Relaxed structures from a DFT study of CHNC adsorbed on Sc/Si-terminated ScSi(010) (axes c < a < b)

They can include metastable forms and reference structures, such as a clean host or a free molecule. Learned potentials proposed many of the starting structures, and made any amorphous part.

A slab (C2HNSc32Si32), relaxed in rev-vdW-DF2 with the first 32 atoms held:
68
Lattice="10.8048 0 0 -0.896 10.7675 0 0 0 22.5" pbc="T T F"
Sc 0.619 0.673 6
Sc 6.022 0.673 6
Sc 3.096 3.365 6
Sc 8.499 3.365 6
Sc 0.171 6.057 6
Sc 5.574 6.057 6
Sc 2.648 8.749 6
Sc 8.051 8.749 6
Si 3.321 0.673 6.562
Si 8.723 0.673 6.562
Si 0.395 3.365 6.562
Si 5.798 3.365 6.562
Si 2.873 6.057 6.562
Si 8.275 6.057 6.562
Si -0.053 8.749 6.562
Si 5.35 8.749 6.562
Si 4.559 2.019 8.182
Si 9.961 2.019 8.182
Si 1.634 4.711 8.182
Si 7.036 4.711 8.182
Si 4.111 7.403 8.182
Si 9.514 7.403 8.182
Si 1.186 10.095 8.182
Si 6.588 10.095 8.182
Sc 1.858 2.019 8.744
Sc 7.26 2.019 8.744
Sc 4.335 4.711 8.744
Sc 9.738 4.711 8.744
Sc 1.41 7.403 8.744
Sc 6.812 7.403 8.744
Sc 3.887 10.095 8.744
Sc 9.289 10.095 8.744
Sc 4.575 2.011 10.921
Sc 9.964 2.022 10.947
Sc 1.642 4.714 10.939
Sc 7.059 4.712 10.94
Sc 9.502 7.388 10.932
Sc 1.174 10.086 10.94
Sc 6.56 10.096 10.939
Sc 4.091 7.415 10.96
Si 4.365 4.737 11.44
Si 1.863 2.005 11.489
Si 7.271 2.021 11.515
Si 9.755 4.695 11.523
Si 1.402 7.403 11.522
Si 6.792 7.402 11.5
Si 3.86 10.096 11.534
Si 9.272 10.094 11.476
Si 3.197 3.367 12.976
Si 0.567 0.652 13.109
Si 0.134 6.071 13.117
Si 6.002 0.67 13.17
Si 8.55 3.363 13.193
Si 5.542 6.049 13.159
Si 2.627 8.745 13.2
Si 8.031 8.754 13.151
Sc 8.713 0.666 13.59
Sc 5.821 3.365 13.583
Sc 8.249 6.069 13.58
Sc 5.342 8.737 13.597
Sc -0.084 8.752 13.579
Sc 3.239 0.763 13.733
Sc 0.621 3.403 13.798
Sc 2.775 5.937 13.757
C 2.402 2.277 15.12
C 1.815 4.627 15.458
N 2.01 3.311 15.702
H 1.246 5.138 16.257

A slab (C2HNSc32Si32), relaxed in rev-vdW-DF2 with the first 32 atoms held:
68
Lattice="10.8048 0 0 -0.896 10.7675 0 0 0 22.5" pbc="T T F"
Sc 0.619 0.673 6
Sc 6.022 0.673 6
Sc 3.096 3.365 6
Sc 8.499 3.365 6
Sc 0.171 6.057 6
Sc 5.574 6.057 6
Sc 2.648 8.749 6
Sc 8.051 8.749 6
Si 3.321 0.673 6.562
Si 8.723 0.673 6.562
Si 0.395 3.365 6.562
Si 5.798 3.365 6.562
Si 2.873 6.057 6.562
Si 8.275 6.057 6.562
Si -0.053 8.749 6.562
Si 5.35 8.749 6.562
Si 4.559 2.019 8.182
Si 9.961 2.019 8.182
Si 1.634 4.711 8.182
Si 7.036 4.711 8.182
Si 4.111 7.403 8.182
Si 9.514 7.403 8.182
Si 1.186 10.095 8.182
Si 6.588 10.095 8.182
Sc 1.858 2.019 8.744
Sc 7.26 2.019 8.744
Sc 4.335 4.711 8.744
Sc 9.738 4.711 8.744
Sc 1.41 7.403 8.744
Sc 6.812 7.403 8.744
Sc 3.887 10.095 8.744
Sc 9.289 10.095 8.744
Sc 4.557 2.01 10.938
Sc 9.969 2.032 10.94
Sc 1.647 4.723 10.932
Sc 7.034 4.708 10.947
Sc 4.112 7.381 10.94
Sc 9.509 7.431 10.939
Sc 6.597 10.079 10.921
Sc 1.172 10.114 10.96
Si 3.864 10.062 11.44
Si 1.857 2.027 11.522
Si 7.275 2.016 11.489
Si 4.352 4.695 11.523
Si 9.736 4.728 11.476
Si 1.409 7.424 11.5
Si 6.811 7.392 11.515
Si 9.286 10.121 11.533
Si 6.029 0.573 12.976
Si 3.08 3.4 13.116
Si 8.516 3.419 13.108
Si 0.621 0.695 13.2
Si 5.58 6.006 13.193
Si 0.165 6.076 13.151
Si 2.654 8.781 13.159
Si 8.052 8.769 13.17
Sc 0.389 3.396 13.579
Sc 2.858 6.082 13.58
Sc 8.281 6.067 13.59
Sc 5.352 8.725 13.583
Sc -0.042 8.757 13.597
Sc 8.626 0.747 13.733
Sc 3.432 0.78 13.757
Sc 5.778 3.136 13.798
C 7.049 1.457 15.12
C 4.658 1.844 15.459
N 5.986 1.76 15.702
H 4.101 2.367 16.259

A slab (C2HNSc32Si32), relaxed in rev-vdW-DF2 with the first 32 atoms held:
68
Lattice="10.8048 0 0 -0.896 10.7675 0 0 0 22.5" pbc="T T F"
Sc 0.619 0.673 6
Sc 6.022 0.673 6
Sc 3.096 3.365 6
Sc 8.499 3.365 6
Sc 0.171 6.057 6
Sc 5.574 6.057 6
Sc 2.648 8.749 6
Sc 8.051 8.749 6
Si 3.321 0.673 6.562
Si 8.723 0.673 6.562
Si 0.395 3.365 6.562
Si 5.798 3.365 6.562
Si 2.873 6.057 6.562
Si 8.275 6.057 6.562
Si -0.053 8.749 6.562
Si 5.35 8.749 6.562
Si 4.559 2.019 8.182
Si 9.961 2.019 8.182
Si 1.634 4.711 8.182
Si 7.036 4.711 8.182
Si 4.111 7.403 8.182
Si 9.514 7.403 8.182
Si 1.186 10.095 8.182
Si 6.588 10.095 8.182
Sc 1.858 2.019 8.744
Sc 7.26 2.019 8.744
Sc 4.335 4.711 8.744
Sc 9.738 4.711 8.744
Sc 1.41 7.403 8.744
Sc 6.812 7.403 8.744
Sc 3.887 10.095 8.744
Sc 9.289 10.095 8.744
Sc 4.566 2.029 10.927
Sc 9.954 2.007 10.943
Sc 1.631 4.732 10.912
Sc 4.109 7.433 10.938
Sc 9.52 7.37 10.942
Sc 6.566 10.09 10.934
Sc 7.066 4.702 10.951
Sc 1.182 10.097 10.951
Si 4.366 4.741 11.444
Si 1.848 2.017 11.494
Si 7.259 2.018 11.528
Si 9.755 4.68 11.543
Si 1.412 7.411 11.518
Si 6.816 7.391 11.493
Si 3.865 10.114 11.521
Si 9.284 10.077 11.47
Si 3.104 3.47 12.971
Si 0.582 0.609 13.112
Si 6.016 0.654 13.13
Si 5.579 6.047 13.148
Si 8.053 8.733 13.147
Si 8.513 3.346 13.204
Si 0.181 6.03 13.183
Si 2.64 8.802 13.196
Sc 8.718 0.642 13.579
Sc 2.884 6.086 13.578
Sc 8.27 6.052 13.595
Sc -0.063 8.735 13.589
Sc 5.36 8.738 13.577
Sc 5.707 3.31 13.723
Sc 3.285 0.876 13.775
Sc 0.508 3.273 13.753
C 4.185 2.63 15.19
C 1.806 2.076 15.359
N 3.109 2.237 15.674
H 1.268 1.421 16.069

A slab (C2HNSc32Si32), relaxed in rev-vdW-DF2 with the first 32 atoms held:
68
Lattice="10.8048 0 0 -0.896 10.7675 0 0 0 22.5" pbc="T T F"
Sc 0.619 0.673 6
Sc 6.022 0.673 6
Sc 3.096 3.365 6
Sc 8.499 3.365 6
Sc 0.171 6.057 6
Sc 5.574 6.057 6
Sc 2.648 8.749 6
Sc 8.051 8.749 6
Si 3.321 0.673 6.562
Si 8.723 0.673 6.562
Si 0.395 3.365 6.562
Si 5.798 3.365 6.562
Si 2.873 6.057 6.562
Si 8.275 6.057 6.562
Si -0.053 8.749 6.562
Si 5.35 8.749 6.562
Si 4.559 2.019 8.182
Si 9.961 2.019 8.182
Si 1.634 4.711 8.182
Si 7.036 4.711 8.182
Si 4.111 7.403 8.182
Si 9.514 7.403 8.182
Si 1.186 10.095 8.182
Si 6.588 10.095 8.182
Sc 1.858 2.019 8.744
Sc 7.26 2.019 8.744
Sc 4.335 4.711 8.744
Sc 9.738 4.711 8.744
Sc 1.41 7.403 8.744
Sc 6.812 7.403 8.744
Sc 3.887 10.095 8.744
Sc 9.289 10.095 8.744
Sc 4.557 2.05 10.938
Sc 9.967 1.986 10.942
Sc 7.014 4.706 10.934
Sc 4.119 7.413 10.927
Sc 9.506 7.391 10.943
Sc 1.183 10.116 10.912
Sc 1.63 4.712 10.95
Sc 6.617 10.086 10.951
Si 3.917 10.125 11.444
Si 1.859 2.027 11.518
Si 7.264 2.008 11.493
Si 4.313 4.731 11.522
Si 9.732 4.693 11.47
Si 1.399 7.4 11.494
Si 6.811 7.402 11.528
Si 9.307 10.064 11.543
Si 2.656 8.854 12.97
Si 6.027 0.664 13.147
Si 8.501 3.349 13.147
Si 0.135 5.993 13.112
Si 5.569 6.038 13.13
Si 0.629 0.646 13.183
Si 3.089 3.418 13.195
Si 8.065 8.73 13.204
Sc 3.332 0.702 13.578
Sc 8.718 0.668 13.595
Sc 0.385 3.351 13.589
Sc 5.808 3.355 13.577
Sc 8.27 6.026 13.579
Sc 5.259 8.694 13.723
Sc 2.837 6.26 13.774
Sc 0.06 8.656 13.752
C 3.736 8.016 15.19
C 1.357 7.462 15.36
N 2.66 7.624 15.673
H 0.82 6.807 16.071
